Relaxed structures from a DFT study of these cases:
- bulk polar (Pca21) Hf0.5Zr0.5O2; ordered alloy, stress-free
- bulk bcc Mo; stress-free
- a shorted capacitor of polar (Pca21) Hf0.5Zr0.5O2 (001) between Mo(110) electrodes; 8 cation planes thick, ordered alloy, bcc Mo strained to fit the film, abrupt single-domain model

They can include metastable forms, forms that only their symmetry keeps from distorting, and reference structures, such as a clean host or a free molecule. Many lattices were held, and may come from another functional. Learned potentials proposed many of the starting structures, and made any amorphous part.

A periodic stack of film and electrode (3 H, 24 Hf, 55 Mo, 96 O and 24 Zr atoms), relaxed in r2SCAN+rVV10 with its third lattice vector free:
202
Lattice="5.2453 0 0 0.0046 15.1053 0 1.1118 -4.6662 31.6943" pbc="T T T"
Hf 5.131 4.99 0.05
O 0.798 1.583 0.568
O 3.411 5.972 0.627
O 3.407 11.02 0.641
O 0.778 11.625 0.716
O 3.474 0.956 0.762
O 0.833 6.593 0.797
O 1.442 3.951 1.089
O 4.035 8.575 1.134
O 4.076 3.589 1.195
O 1.395 9.066 1.152
O 4.035 13.61 1.168
O 1.391 14.107 1.17
Hf 0.197 2.566 2.432
Zr 2.807 10.029 2.446
Zr 2.82 -0.104 2.501
Zr 2.791 4.986 2.456
Hf 0.191 7.673 2.479
Hf 0.194 12.677 2.461
O 1.953 1.626 3.128
O 4.591 0.913 3.202
O 4.561 5.965 3.159
O 1.938 6.671 3.195
O 4.581 10.992 3.175
O 1.957 11.719 3.166
O 3.859 3.596 3.699
O 1.21 3.97 3.665
O 3.872 8.636 3.7
O 1.239 9.035 3.711
O 3.895 13.646 3.728
O 1.244 14.052 3.726
Hf 5.104 -0.093 5.013
Zr 2.481 2.604 4.985
Hf 5.093 4.946 4.974
Zr 2.478 7.646 5.008
Hf 5.096 9.986 4.994
Zr 2.478 12.673 5.019
O 3.332 0.882 5.661
O 0.713 1.614 5.691
O 3.342 5.92 5.665
O 0.703 6.649 5.686
O 3.336 10.952 5.671
O 0.705 11.688 5.696
O 4.053 3.572 6.242
O 1.408 3.984 6.229
O 4.052 8.61 6.248
O 1.402 9.019 6.249
O 4.05 13.645 6.263
O 1.407 14.053 6.262
Zr 2.812 -0.07 7.538
Hf 5.444 2.621 7.52
Zr 2.82 4.956 7.524
Hf 5.438 7.645 7.52
Zr 2.814 9.99 7.532
Hf 5.44 12.688 7.533
O 4.592 0.911 8.208
O 1.96 1.654 8.192
O 4.588 5.939 8.214
O 1.965 6.684 8.174
O 4.588 10.978 8.214
O 1.964 11.721 8.186
O 1.243 -1.043 8.789
O 3.893 3.576 8.784
O 1.248 3.993 8.787
O 3.89 8.612 8.779
O 1.245 9.02 8.78
O 3.893 13.655 8.789
Hf 5.099 9.974 10.046
Hf 5.097 -0.082 10.055
Zr 2.475 2.615 10.071
Hf 5.093 4.937 10.059
Zr 2.479 7.629 10.055
Zr 2.482 12.678 10.059
O 3.32 0.873 10.7
O 0.698 1.632 10.738
O 3.322 5.896 10.704
O 0.691 6.663 10.707
O 3.329 10.942 10.704
O 0.699 11.695 10.722
O 4.04 -1.46 11.319
O 1.399 -1.049 11.311
O 4.04 3.562 11.329
O 1.394 3.991 11.34
O 4.046 8.602 11.308
O 1.399 9.017 11.307
Zr 2.814 -0.066 12.585
Hf 5.45 2.618 12.596
Zr 2.831 4.96 12.606
Hf 5.443 7.632 12.564
Zr 2.818 9.98 12.571
Hf 5.445 12.683 12.559
O 4.621 0.866 13.213
O 1.99 1.682 13.211
O 4.634 5.888 13.203
O 1.996 6.722 13.166
O 4.602 10.96 13.226
O 1.971 11.727 13.198
O 1.258 -1.049 13.836
O 3.898 8.591 13.832
O 1.25 9.031 13.843
O 3.906 -1.478 13.86
O 3.923 3.549 13.871
O 1.276 4.007 13.905
Hf 5.083 -0.12 15.077
Zr 2.462 2.636 15.136
Hf 5.08 4.936 15.124
Zr 2.44 7.67 15.095
Hf 5.065 9.961 15.076
Zr 2.475 12.638 15.077
O 3.274 5.89 15.574
O 0.664 6.7 15.623
O 3.328 0.868 15.654
O 0.676 1.649 15.67
O 3.276 10.887 15.662
O 0.666 11.681 15.738
O 3.978 -1.42 16.448
O 1.368 -1.137 16.362
O 3.957 3.635 16.41
O 3.991 8.562 16.381
O 1.296 9.081 16.421
O 1.32 3.945 16.545
Hf 5.409 -2.453 17.552
Zr 2.715 -0.042 17.592
Hf 5.267 2.48 17.553
Zr 2.798 5.111 17.57
Hf 5.453 7.609 17.551
Zr 2.853 9.86 17.657
O 4.768 5.749 17.931
O 2.158 7.024 17.877
O 0.798 0.678 18.043
O 3.385 1.812 18.088
O 4.043 11.368 18.132
O 1.429 11.243 18.445
H 4.733 9.206 18.562
H 2.723 -1.76 18.846
H 1.494 3.646 18.964
Mo 2.131 7.267 20.017
Mo 1.355 -2.393 20.147
Mo 0.75 0.345 20.079
Mo 4.904 5.791 20.072
Mo 3.698 -0.989 20.231
Mo 3.248 1.729 20.169
Mo 4.446 8.574 20.206
Mo 1.59 9.972 20.206
Mo 2.632 4.473 20.331
Mo 4.097 11.362 20.259
Mo 5.555 3.095 20.35
Mo 2.661 -3.079 22.342
Mo 5.078 -1.682 22.339
Mo 2.178 -0.32 22.345
Mo 1.199 5.211 22.338
Mo 3.585 6.546 22.312
Mo 5.979 7.88 22.291
Mo 3.088 9.271 22.321
Mo 5.509 10.674 22.318
Mo 4.583 1.029 22.367
Mo 1.717 2.372 22.378
Mo 4.078 3.792 22.401
Mo 1.219 -2.396 24.525
Mo 3.623 -1.018 24.52
Mo 6.01 0.348 24.538
Mo 5.519 3.105 24.544
Mo 2.645 4.478 24.515
Mo 5.031 5.857 24.519
Mo 2.175 7.223 24.498
Mo 4.551 8.6 24.483
Mo 1.695 9.974 24.494
Mo 4.079 11.345 24.52
Mo 3.14 1.722 24.558
Mo 2.654 -3.055 26.714
Mo 5.04 -1.744 26.74
Mo 2.159 -0.37 26.705
Mo 4.542 1.018 26.725
Mo 4.081 3.807 26.749
Mo 1.209 5.163 26.742
Mo 3.586 6.523 26.661
Mo 6.008 7.914 26.663
Mo 3.139 9.268 26.66
Mo 5.505 10.66 26.7
Mo 1.709 2.459 26.753
Mo 4.532 8.489 28.71
Mo 1.795 10.024 28.713
Mo 6.043 0.356 28.807
Mo 3.236 1.674 28.755
Mo 5.006 5.944 28.805
Mo 3.547 -1.145 28.909
Mo 2.666 4.659 28.93
Mo 2.09 7.208 28.92
Mo 4.119 -3.868 28.95
Mo 1.064 -2.548 28.983
Mo 5.486 2.993 28.978
O 2.455 0.307 30.173
O 5.261 -0.959 30.297
O 4.504 4.507 30.293
O 1.841 8.792 30.422
O 1.76 3.67 30.501
O 4.431 9.641 30.459
Zr 3.561 2.979 31.625
Hf 6.191 5.328 31.641
Zr 3.548 8.038 31.631
Hf 6.18 10.313 31.604
Zr 3.697 -2.139 31.679

A periodic stack of film and electrode (3 H, 24 Hf, 55 Mo, 96 O and 24 Zr atoms), relaxed in r2SCAN+rVV10 with its third lattice vector free:
202
Lattice="5.2453 0 0 0.0046 15.1053 0 0.0662 -4.2558 31.7079" pbc="T T T"
Hf 5.142 4.988 0.031
O 0.838 1.558 0.574
O 3.414 5.981 0.625
O 3.396 11.022 0.642
O 0.775 11.611 0.718
O 3.508 0.961 0.817
O 0.839 6.584 0.787
O 1.467 3.941 1.055
O 4.032 8.581 1.116
O 1.397 9.055 1.143
O 4.104 3.585 1.181
O 4.043 13.608 1.161
O 1.393 14.094 1.162
Hf 0.208 2.527 2.408
Zr 2.79 4.996 2.435
Zr 2.802 10.023 2.43
Hf 0.193 12.668 2.449
Zr 2.824 -0.125 2.493
Hf 0.185 7.676 2.454
O 1.956 1.606 3.129
O 4.591 0.91 3.227
O 4.556 5.972 3.151
O 1.925 6.659 3.197
O 4.573 10.994 3.185
O 1.949 11.702 3.177
O 1.202 3.953 3.634
O 3.849 3.601 3.677
O 3.866 8.634 3.689
O 1.233 9.024 3.703
O 3.896 13.636 3.726
O 1.242 14.037 3.725
Hf 5.099 4.938 4.943
Hf 5.108 -0.102 5.011
Zr 2.491 2.593 4.96
Zr 2.479 7.637 4.992
Hf 5.099 9.98 4.982
Zr 2.481 12.663 5.01
O 3.337 0.876 5.667
O 0.723 1.6 5.686
O 3.351 5.921 5.656
O 0.71 6.634 5.69
O 3.349 10.955 5.691
O 0.719 11.664 5.721
O 4.064 3.571 6.218
O 1.419 3.973 6.199
O 4.059 8.609 6.243
O 1.411 9.008 6.244
O 4.057 13.635 6.262
O 1.416 14.035 6.262
Zr 2.819 -0.076 7.528
Hf 0.2 2.611 7.492
Zr 2.819 4.949 7.494
Hf 0.197 7.637 7.506
Zr 2.815 9.982 7.523
Hf 0.199 12.68 7.53
O 4.601 0.9 8.193
O 1.965 1.648 8.173
O 4.582 5.943 8.204
O 1.964 6.674 8.177
O 4.577 10.988 8.25
O 1.952 11.69 8.233
O 1.247 -1.06 8.789
O 3.89 3.576 8.756
O 1.244 3.989 8.752
O 3.887 8.615 8.782
O 1.245 9.01 8.779
O 3.894 13.647 8.786
Hf 5.102 -0.087 10.042
Zr 2.471 2.609 10.035
Hf 5.093 4.94 10.026
Zr 2.478 7.619 10.044
Hf 5.112 9.969 10.039
Zr 2.498 12.675 10.065
O 3.314 0.861 10.665
O 0.692 1.636 10.695
O 3.325 5.902 10.693
O 0.687 6.666 10.705
O 3.383 10.969 10.787
O 0.735 11.649 10.798
O 4.062 -1.469 11.313
O 1.411 -1.064 11.306
O 4.037 3.569 11.293
O 1.392 3.996 11.292
O 4.064 8.616 11.318
O 1.417 9.009 11.322
Zr 2.823 -0.044 12.561
Hf 0.199 2.629 12.553
Zr 2.821 4.939 12.577
Hf 0.2 7.627 12.565
Zr 2.828 9.962 12.577
Hf 0.222 12.684 12.578
O 4.646 0.859 13.147
O 1.993 1.701 13.141
O 4.609 5.907 13.192
O 1.988 6.716 13.16
O 1.979 11.691 13.258
O 4.524 11.062 13.514
O 3.945 -1.449 13.825
O 1.298 -1.069 13.819
O 3.902 3.541 13.831
O 1.249 4.012 13.838
O 3.91 8.616 13.856
O 1.266 9.03 13.878
Hf 5.085 -0.049 15.043
Zr 2.418 2.638 15.104
Hf 5.042 4.926 15.096
Zr 2.43 7.544 15.096
Hf 5.111 9.889 15.143
Zr 2.599 12.678 15.061
O 3.248 0.836 15.518
O 0.634 1.676 15.59
O 3.214 5.793 15.574
O 0.605 6.688 15.675
O 1.088 11.462 15.793
O 1.385 -1.16 16.248
O 4.027 -1.37 16.426
O 3.94 3.515 16.4
O 1.232 4.035 16.412
O 3.921 8.598 16.357
O 3.863 11.216 16.365
O 1.339 8.926 16.502
Hf 0.224 12.557 17.349
Zr 2.716 0.029 17.529
Hf 0.13 2.599 17.595
Hf 0.072 7.633 17.645
Zr 2.769 4.755 17.688
Zr 2.782 9.886 17.665
O 4.609 0.78 17.947
O 2.041 1.914 17.86
O 4.09 6.155 18.059
O 1.454 6.284 18.414
O 1.678 11.437 18.408
O 1.169 -1.106 18.675
Mo 4.739 0.796 20.046
Mo 2.034 2.226 20.012
Mo 1.431 4.896 20.143
Mo 1.312 7.653 20.135
Mo 0.699 10.303 20.052
Mo 3.044 11.783 20.143
Mo 4.359 3.522 20.18
Mo 4.013 6.267 20.18
Mo 3.689 8.989 20.152
Mo 5.273 -1.985 20.285
Mo 2.437 -0.603 20.301
Mo 1.564 -2.689 22.32
Mo 3.938 -1.283 22.329
Mo 1.046 0.118 22.314
Mo 3.441 1.479 22.28
Mo 0.607 2.819 22.263
Mo 2.976 4.206 22.301
Mo 0.147 5.583 22.282
Mo 2.54 6.949 22.284
Mo 4.952 8.32 22.302
Mo 2.064 9.722 22.275
Mo 4.457 11.059 22.289
Mo 0.115 -1.989 24.497
Mo 2.496 -0.59 24.494
Mo 4.884 0.79 24.475
Mo 2.035 2.163 24.476
Mo 4.418 3.526 24.474
Mo 1.565 4.882 24.458
Mo 3.973 6.265 24.489
Mo 1.11 7.628 24.459
Mo 3.493 9.009 24.461
Mo 0.623 10.376 24.465
Mo 3 11.756 24.495
Mo 1.054 0.081 26.639
Mo 2.514 6.919 26.629
Mo 4.937 8.322 26.641
Mo 2.056 9.674 26.633
Mo 1.547 -2.648 26.686
Mo 3.936 -1.307 26.693
Mo 3.435 1.449 26.664
Mo 0.615 2.884 26.681
Mo 2.997 4.234 26.675
Mo 0.131 5.567 26.705
Mo 4.408 11.062 26.686
Mo 2.069 2.104 28.686
Mo 3.429 8.869 28.702
Mo 0.742 10.387 28.669
Mo 4.925 0.807 28.766
Mo 3.926 6.348 28.776
Mo 3.019 -3.52 28.923
Mo 5.184 -2.038 28.877
Mo 2.434 -0.72 28.878
Mo 4.503 3.432 28.949
Mo 1.598 4.992 28.88
Mo 1.021 7.619 28.903
H 1.707 -2.111 29.859
H 3.63 2.128 29.959
O 1.338 0.739 30.14
H 4.192 -2.856 30.293
O 4.098 -0.465 30.301
O 3.423 4.933 30.282
O 0.78 9.189 30.426
O 0.688 4.112 30.531
O 3.393 10.014 30.468
Zr 2.505 3.412 31.598
Hf 5.129 5.752 31.623
Zr 2.49 8.435 31.613
Hf 5.142 10.705 31.596
Zr 2.707 -1.723 31.696
